Relaxed surfaces of SeTe3Cd4 (I-42m)

Miller indices refer to the conventional cell with roughly a = 6.4 Å, c = 12.8 Å. A slab's termination, or an adsorbate's site, needn't be the most stable one. Unless it was free, the lattice is the bulk crystal's, which may come from another functional.

A (110) slab (12 Cd, 3 Se and 9 Te atoms), relaxed in r2SCAN+rVV10 with the first 8 atoms held:
24
Lattice="7.8637 0 0 -2.6096 7.418 0 0 0 25.8429" pbc="T T F"
Cd 3.89 2.814 11.735
Te 3.932 0 11.835
Te -1.305 3.709 11.835
Cd -1.347 6.523 11.935
Se 0 0 14.108
Cd -0.007 2.667 14.108
Te 2.627 3.709 14.108
Cd 2.735 6.54 14.108
Te -1.228 3.632 7.063
Te 1.42 7.371 7.063
Cd -0.955 6.246 7.885
Cd 4.249 2.56 7.973
Cd 0.035 2.889 9.452
Cd 2.54 6.427 9.452
Se 2.582 3.741 9.603
Te 7.792 0.051 9.653
Te 3.895 0.022 16.351
Te 6.526 3.737 16.351
Cd -1.417 6.573 16.356
Cd 3.859 2.837 16.532
Cd 0.453 2.555 18.103
Cd 2.994 6.143 18.103
Se 2.71 3.651 18.75
Te -2.474 7.322 18.849

A (102) slab (20 Cd, 5 Se and 15 Te atoms), relaxed in r2SCAN+rVV10:
40
Lattice="6.4278 0 0 0 18.1654 0 0 0 23.6429" pbc="T T F"
Te 3.226 2.196 7.029
Te 3.298 6.878 7.045
Te 3.243 15.909 7.036
Se 3.25 11.345 7.245
Cd 2.002 4.559 7.789
Cd 1.991 9.169 7.867
Cd 2.066 13.554 7.877
Cd 1.844 18.129 7.921
Cd 4.738 2.161 9.394
Cd 4.691 15.988 9.434
Te 6.284 4.538 9.539
Cd 4.577 6.808 9.542
Cd 4.624 11.364 9.484
Te 6.287 9.075 9.623
Te 6.287 13.647 9.553
Se 6.281 18.145 9.595
Te 3.126 2.263 11.745
Cd 1.414 0.004 11.757
Cd 1.567 4.629 11.775
Se 3.127 6.808 11.821
Te 3.12 15.891 11.821
Cd 1.567 8.987 11.868
Te 3.126 11.354 11.898
Cd 1.414 13.613 11.885
Te 6.287 4.541 14.02
Se 6.281 13.637 14.048
Cd 4.577 6.809 14.1
Te 6.284 9.079 14.104
Te 6.287 18.135 14.09
Cd 4.624 2.253 14.158
Cd 4.738 11.455 14.249
Cd 4.691 15.794 14.209
Cd 1.844 13.653 15.722
Cd 2.066 0.062 15.766
Cd 1.991 4.447 15.776
Cd 2.002 9.058 15.854
Se 3.25 2.272 16.398
Te 3.298 6.738 16.598
Te 3.226 11.421 16.614
Te 3.243 15.873 16.607

A (001) slab (8 Cd, 2 Se and 6 Te atoms), relaxed in r2SCAN+rVV10:
16
Lattice="6.4278 0 0 0 6.4278 0 0 0 27.2143" pbc="T T F"
Te 0 3.214 6.874
Cd 5.135 2.115 8.944
Cd 1.292 4.312 8.944
Te 0 0 10.361
Se 3.214 3.214 10.429
Cd 1.718 1.596 11.954
Cd 4.71 4.831 11.954
Te 0 3.214 13.522
Te 3.214 0 13.692
Cd 4.931 1.617 15.261
Cd 1.496 4.81 15.261
Se 0 0 16.785
Te 3.214 3.214 16.853
Cd 1.922 1.099 18.271
Cd 4.506 5.329 18.271
Te 3.214 0 20.34

A (110) slab (20 Cd, 5 Se and 15 Te atoms), relaxed in r2SCAN+rVV10 with the first 16 atoms held:
40
Lattice="7.8637 0 0 -2.6096 7.418 0 0 0 34.9331" pbc="T T F"
Se 0 0 14.108
Cd -0.007 2.667 14.108
Te 2.627 3.709 14.108
Cd 2.735 6.54 14.108
Cd -1.347 6.523 16.28
Te 3.932 0 16.38
Te -1.305 3.709 16.38
Cd 3.89 2.814 16.48
Te 0 0 18.653
Cd 0.108 2.831 18.653
Se 2.627 3.709 18.653
Cd 2.62 6.376 18.653
Cd 3.89 2.814 20.825
Te 3.932 0 20.925
Te -1.305 3.709 20.925
Cd -1.347 6.523 21.026
Te -1.187 3.603 7.059
Te 1.462 7.342 7.059
Cd -0.903 6.209 7.909
Cd 4.303 2.522 7.996
Cd 0.101 2.834 9.421
Cd 2.614 6.382 9.421
Se 2.636 3.703 9.621
Te 7.854 0.007 9.689
Cd 3.919 2.794 11.79
Te -1.262 3.679 11.791
Te 1.365 7.388 11.791
Cd -1.298 6.489 12.008
Cd 0.005 2.657 23.17
Te 2.645 3.696 23.207
Cd 2.749 6.532 23.17
Se -2.593 7.406 23.216
Te 3.92 0.005 25.431
Te 6.55 3.719 25.431
Cd -1.386 6.552 25.458
Cd 3.887 2.816 25.626
Cd 0.473 2.539 27.184
Cd 3.016 6.129 27.184
Se 2.729 3.637 27.836
Te -2.456 7.309 27.941

A (102) slab (32 Cd, 8 Se and 24 Te atoms), relaxed in r2SCAN+rVV10 with the first 18 atoms held:
64
Lattice="6.4278 0 0 0 18.1654 0 0 0 30.4549" pbc="T T F"
Cd 1.536 13.61 11.912
Cd 4.75 6.815 14.002
Te 0 4.534 14.092
Te 0 9.075 14.092
Cd 4.892 11.436 14.082
Se 0 13.617 14.092
Cd 4.892 15.797 14.102
Te 0 18.158 14.092
Cd 4.75 2.253 14.182
Cd 1.536 13.623 16.273
Cd 1.678 0.079 16.353
Se 3.214 2.259 16.363
Cd 1.678 4.44 16.373
Te 3.214 6.801 16.363
Te 3.214 11.342 16.363
Te 3.214 15.883 16.363
Cd 1.536 9.061 16.453
Cd 4.75 2.266 18.543
Te 3.417 6.868 7.027
Te 3.36 15.907 7.024
Te 3.361 2.193 7.073
Se 3.364 11.334 7.206
Cd 2.134 4.558 7.83
Cd 2.119 9.159 7.874
Cd 2.199 13.545 7.879
Cd 1.971 18.123 7.946
Cd 4.882 2.157 9.432
Cd 4.776 11.356 9.418
Cd 4.827 15.987 9.406
Cd 4.726 6.801 9.501
Te 6.426 4.531 9.59
Te 0 9.067 9.648
Te 6.421 13.647 9.561
Se 6.418 18.138 9.632
Cd 1.582 0.005 11.786
Te 3.26 2.271 11.782
Cd 1.692 4.62 11.846
Se 3.263 6.785 11.778
Te 3.238 11.355 11.81
Te 3.247 15.877 11.79
Cd 1.74 8.965 11.893
Te 0.024 4.521 18.644
Cd 4.953 6.911 18.562
Cd 4.906 11.256 18.608
Te 0.033 -0.001 18.664
Se 0.05 9.091 18.677
Te 0.046 13.605 18.673
Cd 4.796 15.871 18.669
Te 3.214 6.809 20.807
Se 3.204 15.904 20.823
Te 3.207 2.229 20.894
Te 3.212 11.345 20.865
Cd 1.562 4.52 21.037
Cd 1.512 9.075 20.954
Cd 1.668 13.719 21.023
Cd 1.613 18.054 21.049
Cd 5.185 15.918 22.509
Cd 5.413 2.331 22.576
Cd 5.333 6.717 22.581
Cd 5.348 11.318 22.625
Se 0.15 4.542 23.249
Te 0.203 9.008 23.428
Te 0.147 13.683 23.382
Te 0.146 18.134 23.431
